Relaxed structures: P-3m1 PtTe2(0001) on Pbcn Mo2C(101)

6 cells of PtTe2(0001) on 2 of Mo2C(101), with [1-100] along [10-1]; the film is strained by +0.4% and −0.3% in the plane and +0.1% along its normal. The learned potential PET-MAD placed the film on the substrate, for up to three pairs of terminations. DFT then relaxed up to 6 Å on each side of the interface, with the rest of the substrate held and the rest of the film rigid, and the same atoms of each slab alone.

The interface (28 C, 56 Mo, 18 Pt and 36 Te atoms), relaxed in r2SCAN+rVV10:
138
Lattice="0 7.0287 0 -12.0925 0 0 0 0 40.32" pbc="T T F"
C -8.188 1.471 6.773
C -2.142 1.471 6.773
Mo -6.776 2.897 6.943
Mo -0.73 2.897 6.943
C -6.728 4.933 6.981
C -0.682 4.933 6.981
Mo -6.812 6.962 7.317
Mo -0.766 6.962 7.317
Mo -9.61 0.191 7.458
Mo -3.564 0.191 7.458
Mo -8.371 4.948 8.383
Mo -2.325 4.948 8.383
Mo -11.341 4.888 8.509
Mo -5.294 4.888 8.509
C -9.844 3.489 8.582
C -3.797 3.489 8.582
C -11.332 6.982 8.674
C -5.286 6.982 8.674
Mo -11.36 2.062 8.892
Mo -8.353 2.062 8.889
Mo -5.314 2.062 8.892
Mo -2.307 2.062 8.889
Mo -9.819 6.817 10.126
Mo -3.772 6.817 10.126
Mo -6.808 6.837 10.157
Mo -0.761 6.837 10.157
C -6.804 1.879 10.395
C -0.757 1.879 10.395
C -8.315 5.366 10.408
C -2.269 5.366 10.408
Mo -9.8 3.913 10.733
Mo -3.753 3.913 10.733
Mo -6.748 3.959 10.661
Mo -0.702 3.959 10.661
Mo -11.356 1.71 11.894
Mo -8.333 1.744 11.857
Mo -5.31 1.71 11.894
Mo -2.286 1.744 11.857
C -9.809 0.278 12.155
C -3.763 0.278 12.155
C -11.353 3.792 12.155
C -5.307 3.792 12.155
Mo -11.356 5.874 12.416
Mo -5.31 5.874 12.416
Mo -8.333 5.84 12.452
Mo -2.286 5.84 12.452
Mo -6.771 3.617 13.637
Mo -0.723 3.622 13.65
Mo -9.811 3.656 13.611
Mo -3.76 3.666 13.593
C -8.321 2.186 13.893
C -2.287 2.183 13.872
C -6.783 5.719 13.902
C -0.744 5.721 13.892
Mo -9.818 0.742 14.214
Mo -3.779 0.729 14.233
Mo -6.754 0.778 14.196
Mo -0.722 0.777 14.181
Mo -2.286 5.598 15.349
Mo -5.349 5.545 15.419
Mo -11.37 5.566 15.377
Mo -8.335 5.593 15.354
C -3.806 4.132 15.63
C -11.324 0.649 15.685
C -5.26 0.604 15.737
C -9.861 4.139 15.67
Mo -8.338 2.702 15.932
Mo -2.308 2.675 15.895
Mo -5.386 2.706 15.953
Mo -11.46 2.753 15.985
Mo -9.693 0.44 17.039
Mo -0.853 0.471 16.999
Mo -6.841 0.413 17.089
Mo -3.694 0.453 17.165
C -6.784 2.487 17.481
C -0.811 2.507 17.488
Mo -6.746 4.569 17.534
C -8.282 5.957 17.508
C -2.284 5.99 17.473
Mo -3.713 4.534 17.62
Mo -0.728 4.622 17.629
Mo -9.805 4.639 17.667
Mo -8.515 2.266 18.485
Mo -2.554 2.472 18.575
Te -11.317 6.702 19.089
Te -5.306 4.096 19.919
Te -7.347 0.316 20.088
Te -3.345 0.296 20.073
Te -1.132 3.988 20.343
Te -9.489 3.938 20.365
Pt -7.305 2.691 21.47
Pt -3.334 2.706 21.482
Pt -5.312 6.265 21.582
Pt -9.28 6.231 21.685
Pt -1.365 6.237 21.676
Pt -11.375 2.777 21.759
Te -9.392 1.508 22.905
Te -1.271 1.519 22.894
Te -5.327 1.57 22.855
Te -7.207 4.954 22.964
Te -3.41 4.962 22.986
Te -11.376 5.32 23.046
Te -11.379 0.402 25.452
Te -7.348 0.402 25.452
Te -3.318 0.402 25.452
Te -9.364 3.916 25.452
Te -5.333 3.916 25.452
Te -1.302 3.916 25.452
Pt -11.379 2.741 26.814
Pt -7.348 2.741 26.814
Pt -3.318 2.741 26.814
Pt -9.364 6.255 26.814
Pt -5.333 6.255 26.814
Pt -1.302 6.255 26.814
Te -9.364 1.566 28.177
Te -5.333 1.566 28.177
Te -1.302 1.566 28.177
Te -11.379 5.08 28.177
Te -7.348 5.08 28.177
Te -3.318 5.08 28.177
Te -11.383 0.385 30.825
Te -7.353 0.385 30.825
Te -3.322 0.385 30.825
Te -9.368 3.899 30.825
Te -5.337 3.899 30.825
Te -1.306 3.899 30.825
Pt -11.382 2.724 32.183
Pt -7.351 2.724 32.183
Pt -3.321 2.724 32.183
Pt -9.367 6.238 32.183
Pt -5.336 6.238 32.183
Pt -1.305 6.238 32.183
Te -9.368 1.547 33.564
Te -5.337 1.547 33.564
Te -1.306 1.547 33.564
Te -11.383 5.061 33.564
Te -7.353 5.061 33.564
Te -3.322 5.061 33.564

The strained slab of P-3m1 PtTe2(0001) alone (18 Pt and 36 Te atoms), relaxed in r2SCAN+rVV10:
54
Lattice="0 7.0287 0 -12.0925 0 0 0 0 26.88" pbc="T T F"
Te -11.355 0.428 6.701
Te -7.324 0.428 6.7
Te -3.293 0.428 6.7
Te -9.339 3.943 6.701
Te -5.309 3.943 6.701
Te -1.278 3.942 6.701
Pt -11.355 2.759 8.086
Pt -7.324 2.758 8.086
Pt -3.293 2.758 8.086
Pt -9.339 6.273 8.086
Pt -5.309 6.273 8.086
Pt -1.278 6.273 8.086
Te -9.34 1.571 9.425
Te -5.308 1.571 9.425
Te -1.277 1.571 9.425
Te -11.355 5.085 9.425
Te -7.324 5.085 9.425
Te -3.293 5.085 9.425
Te -11.353 0.417 12.081
Te -7.322 0.417 12.081
Te -3.291 0.417 12.081
Te -9.337 3.932 12.081
Te -5.306 3.932 12.081
Te -1.276 3.932 12.081
Pt -11.353 2.757 13.444
Pt -7.322 2.757 13.444
Pt -3.291 2.757 13.444
Pt -9.337 6.271 13.444
Pt -5.306 6.271 13.444
Pt -1.276 6.271 13.444
Te -9.337 1.582 14.806
Te -5.306 1.582 14.806
Te -1.276 1.582 14.806
Te -11.353 5.096 14.806
Te -7.322 5.096 14.806
Te -3.291 5.096 14.806
Te -11.357 0.401 17.455
Te -7.326 0.401 17.455
Te -3.295 0.401 17.455
Te -9.341 3.915 17.455
Te -5.311 3.915 17.455
Te -1.28 3.915 17.455
Pt -11.356 2.74 18.812
Pt -7.325 2.74 18.812
Pt -3.294 2.74 18.812
Pt -9.34 6.254 18.812
Pt -5.309 6.254 18.812
Pt -1.279 6.254 18.812
Te -9.341 1.563 20.194
Te -5.31 1.563 20.194
Te -1.28 1.563 20.194
Te -11.357 5.077 20.194
Te -7.326 5.077 20.194
Te -3.295 5.077 20.194

The interface (28 C, 56 Mo, 18 Pt and 36 Te atoms), relaxed in r2SCAN+rVV10:
138
Lattice="0 7.0287 0 -12.0925 0 0 0 0 40.32" pbc="T T F"
C -8.216 1.522 6.861
C -2.17 1.522 6.861
Mo -9.82 2.809 7.005
Mo -3.774 2.809 7.005
Mo -6.723 2.997 7.081
Mo -0.677 2.997 7.081
C -6.76 5.011 7.135
C -0.714 5.011 7.135
Mo -6.91 0.011 7.523
Mo -0.863 0.011 7.523
Mo -9.688 0.204 7.645
Mo -3.642 0.204 7.645
Mo -8.36 4.959 8.547
Mo -2.313 4.959 8.547
Mo -11.366 4.918 8.662
Mo -5.319 4.918 8.662
C -9.825 3.468 8.879
C -3.778 3.468 8.879
C -11.366 6.984 8.882
C -5.32 6.984 8.882
Mo -11.399 2.04 9.118
Mo -5.353 2.04 9.118
Mo -8.299 1.981 9.154
Mo -2.253 1.981 9.154
Mo -9.813 6.823 10.338
Mo -3.767 6.823 10.338
Mo -6.807 6.833 10.374
Mo -0.76 6.833 10.374
C -8.326 5.369 10.604
C -2.28 5.369 10.604
C -6.796 1.877 10.652
C -0.75 1.877 10.652
Mo -9.811 3.92 10.926
Mo -3.765 3.92 10.926
Mo -6.775 3.964 10.899
Mo -0.728 3.964 10.899
Mo -11.356 1.71 12.112
Mo -8.333 1.744 12.076
Mo -5.31 1.71 12.112
Mo -2.286 1.744 12.076
C -9.809 0.278 12.373
C -3.763 0.278 12.373
C -11.353 3.792 12.373
C -5.307 3.792 12.373
Mo -11.356 5.874 12.634
Mo -5.31 5.874 12.634
Mo -8.333 5.84 12.671
Mo -2.286 5.84 12.671
Mo -6.781 3.607 13.838
Mo -0.73 3.62 13.842
Mo -9.811 3.66 13.842
Mo -3.752 3.675 13.812
C -2.272 2.199 14.148
C -6.801 5.704 14.104
C -0.739 5.713 14.117
C -8.347 2.192 14.178
Mo -9.834 0.721 14.434
Mo -6.793 0.76 14.364
Mo -3.781 0.752 14.412
Mo -0.721 0.763 14.383
Mo -11.398 5.534 15.649
Mo -8.335 5.582 15.551
Mo -5.314 5.558 15.556
Mo -2.285 5.591 15.572
C -11.381 0.582 15.939
C -5.328 0.606 15.863
C -9.848 4.116 15.893
C -3.784 4.125 15.878
Mo -11.398 2.673 16.123
Mo -5.335 2.688 16.093
Mo -8.408 2.596 16.229
Mo -2.326 2.627 16.184
Mo -3.658 0.415 17.125
Mo -6.886 0.521 17.228
Mo -9.763 0.386 17.251
Mo -0.833 0.521 17.357
C -6.744 2.533 17.574
C -0.759 2.51 17.652
Mo -0.727 4.491 17.707
Mo -6.757 4.565 17.712
C -8.296 5.998 17.662
C -2.191 6.003 17.722
Mo -9.72 4.577 17.848
Mo -3.751 4.747 17.796
Te -5.269 6.658 19.268
Te -11.352 3.936 20.041
Te -9.393 0.54 20.07
Te -1.201 0.452 20.156
Te -3.296 3.811 20.272
Te -7.355 3.881 20.259
Pt -3.217 1.525 21.542
Pt -7.399 1.58 21.522
Pt -11.353 1.663 21.536
Pt -1.26 5.135 21.529
Pt -9.358 5.191 21.469
Pt -5.308 4.986 21.625
Te -5.306 2.523 22.824
Te -11.34 6.35 22.842
Te -7.292 6.327 22.809
Te -3.331 6.29 22.851
Te -9.425 2.908 22.956
Te -1.195 2.863 22.985
Te -9.337 0.429 25.371
Te -5.306 0.429 25.371
Te -1.275 0.429 25.371
Te -11.352 3.943 25.371
Te -7.321 3.943 25.371
Te -3.291 3.943 25.371
Pt -11.352 1.604 26.733
Pt -7.321 1.604 26.733
Pt -3.291 1.604 26.733
Pt -9.337 5.118 26.733
Pt -5.306 5.118 26.733
Pt -1.275 5.118 26.733
Te -9.337 2.779 28.096
Te -5.306 2.779 28.096
Te -1.275 2.779 28.096
Te -11.352 6.293 28.096
Te -7.321 6.293 28.096
Te -3.291 6.293 28.096
Te -9.341 0.445 30.744
Te -5.31 0.445 30.744
Te -1.279 0.445 30.744
Te -11.356 3.96 30.744
Te -7.325 3.96 30.744
Te -3.295 3.96 30.744
Pt -11.355 1.621 32.102
Pt -7.324 1.621 32.102
Pt -3.294 1.621 32.102
Pt -9.34 5.135 32.102
Pt -5.309 5.135 32.102
Pt -1.278 5.135 32.102
Te -9.341 2.797 33.483
Te -5.31 2.797 33.483
Te -1.279 2.797 33.483
Te -11.356 6.312 33.483
Te -7.325 6.312 33.483
Te -3.295 6.312 33.483

The interface (28 C, 56 Mo, 18 Pt and 36 Te atoms), relaxed in r2SCAN+rVV10:
138
Lattice="0 7.0287 0 -12.0925 0 0 0 0 40.32" pbc="T T F"
Mo -8.6 5.167 6.614
Mo -2.553 5.167 6.614
C -8.291 1.568 7.405
C -2.245 1.568 7.405
Mo -9.748 3.003 7.419
Mo -3.702 3.003 7.419
C -6.758 5.082 7.423
C -0.711 5.082 7.423
Mo -6.744 2.973 7.505
Mo -0.698 2.973 7.505
Mo -9.68 0.102 7.975
Mo -6.907 0.078 7.989
Mo -3.634 0.102 7.975
Mo -0.861 0.078 7.989
Mo -11.423 4.881 9.003
Mo -5.377 4.881 9.003
Mo -8.302 4.874 9.089
Mo -2.255 4.874 9.089
C -11.327 6.957 9.29
C -5.281 6.957 9.29
C -9.861 3.448 9.379
C -3.815 3.448 9.379
Mo -11.432 2.024 9.558
Mo -8.334 1.977 9.642
Mo -5.386 2.024 9.558
Mo -2.287 1.977 9.642
Mo -9.813 6.833 10.778
Mo -6.774 6.814 10.803
Mo -3.767 6.833 10.778
Mo -0.728 6.814 10.803
C -6.797 1.864 11.101
C -0.75 1.864 11.101
C -8.326 5.397 11.116
C -2.28 5.397 11.116
Mo -9.808 3.93 11.398
Mo -3.762 3.93 11.398
Mo -6.789 3.953 11.368
Mo -0.743 3.953 11.368
Mo -8.333 1.744 12.537
Mo -2.286 1.744 12.537
Mo -11.356 1.71 12.574
Mo -5.31 1.71 12.574
C -9.809 0.278 12.834
C -3.763 0.278 12.834
C -11.353 3.792 12.834
C -5.307 3.792 12.834
Mo -11.348 5.875 13.129
Mo -8.319 5.856 13.14
Mo -5.307 5.872 13.119
Mo -2.269 5.845 13.15
Mo -6.764 3.624 14.321
Mo -0.71 3.622 14.326
Mo -9.794 3.661 14.282
Mo -3.715 3.681 14.255
C -8.327 2.197 14.607
C -2.255 2.194 14.612
C -6.801 5.698 14.613
C -0.737 5.711 14.632
Mo -6.776 0.761 14.845
Mo -9.84 0.742 14.878
Mo -3.774 0.752 14.874
Mo -0.698 0.784 14.864
Mo -5.238 5.537 16.03
Mo -11.35 5.527 16.099
Mo -2.289 5.539 16.089
Mo -8.412 5.551 16.054
C -11.312 0.592 16.405
C -5.274 0.591 16.351
C -9.852 4.1 16.399
C -3.778 4.111 16.389
Mo -5.297 2.713 16.479
Mo -8.414 2.622 16.63
Mo -2.36 2.639 16.629
Mo -11.404 2.734 16.561
Mo -9.644 0.466 17.69
Mo -3.637 0.451 17.662
Mo -6.737 0.604 17.769
Mo -0.742 0.593 17.776
Mo -6.858 4.621 17.902
C -6.739 2.615 17.977
C -0.755 2.609 18.061
C -8.219 6.16 18.065
C -2.242 6.163 18.127
Mo -0.864 4.606 18.226
Te -5.014 0.726 20.034
Te -2.87 4.304 20.295
Te -11.02 4.418 20.307
Te -9.073 0.969 20.366
Te -0.85 0.884 20.463
Te -7.029 4.435 20.547
Pt -2.893 2.087 21.741
Pt -4.94 5.581 21.682
Pt -11.024 2.141 21.813
Pt -6.994 2.107 21.763
Pt -0.916 5.579 21.755
Pt -9.014 5.673 21.794
Te -4.924 3.221 23.045
Te -2.962 6.781 23.036
Te -11.02 6.815 23.131
Te -6.929 6.834 23.085
Te -9.058 3.331 23.197
Te -0.909 3.31 23.181
Te -9.013 0.89 25.631
Te -4.982 0.89 25.631
Te -0.951 0.89 25.631
Te -11.028 4.405 25.631
Te -6.997 4.405 25.631
Te -2.966 4.405 25.631
Pt -11.028 2.066 26.994
Pt -6.997 2.066 26.994
Pt -2.966 2.066 26.994
Pt -9.013 5.58 26.994
Pt -4.982 5.58 26.994
Pt -0.951 5.58 26.994
Te -9.013 3.241 28.357
Te -4.982 3.241 28.357
Te -0.951 3.241 28.357
Te -11.028 6.755 28.357
Te -6.997 6.755 28.357
Te -2.966 6.755 28.357
Te -9.017 0.907 31.005
Te -4.986 0.907 31.005
Te -0.955 0.907 31.005
Te -11.032 4.421 31.005
Te -7.001 4.421 31.005
Te -2.971 4.421 31.005
Pt -11.031 2.082 32.363
Pt -7 2.082 32.363
Pt -2.97 2.082 32.363
Pt -9.016 5.597 32.363
Pt -4.985 5.597 32.363
Pt -0.954 5.597 32.363
Te -9.017 3.259 33.744
Te -4.986 3.259 33.744
Te -0.955 3.259 33.744
Te -11.032 6.774 33.744
Te -7.001 6.774 33.744
Te -2.971 6.774 33.744
